Relaxed point defects in SrTe (Fm-3m)

Each is one defect in a periodic cell, named by the atoms that it adds and removes. Nearby atoms may have rearranged, and its site needn't be the most stable one. Unless it was free, the lattice is the bulk crystal's, which may come from another functional.

One interstitial H atom (HSr16Te16, net moment 1 μB), relaxed in r2SCAN with the lattice free:
33
Lattice="-6.7058 6.7058 6.7058 -6.7058 -6.7058 6.7058 6.7058 -6.7058 6.7058" pbc="T T T"
Te -0.038 -0.022 3.327
Sr -3.453 -3.436 6.654
Te -0.073 -3.395 6.696
Sr 3.273 -3.376 6.715
Te -3.411 -0.057 6.696
Sr -0.057 -0.041 6.674
Sr -3.392 3.289 6.715
Sr 3.314 -6.706 10.049
Te -3.411 -3.395 10.033
Sr -0.057 -3.417 10.049
Te -0.095 -0.079 10.011
Sr -3.433 -0.041 10.049
Sr -6.722 3.33 10.049
Te -0.038 -6.763 10.068
Sr -3.392 -6.747 10.09
Sr -6.763 -3.376 10.09
Te 3.295 -3.359 10.068
Te -6.779 -0.022 10.068
Te -3.376 3.311 10.068
Te -3.411 -6.728 13.437
Sr -0.057 -6.706 13.421
Te -6.744 -3.395 13.437
Sr -3.392 -3.376 13.38
Te -0.038 -3.359 13.402
Sr -6.722 -0.041 13.421
Te -3.376 -0.022 13.402
Te -0.095 -10.044 13.458
Te -10.06 -0.079 13.458
Te -3.354 -3.338 16.717
Sr -3.453 -6.686 16.816
Sr -6.702 -3.436 16.816
H -5.077 -5.061 18.441
Sr -6.702 -6.686 20.066
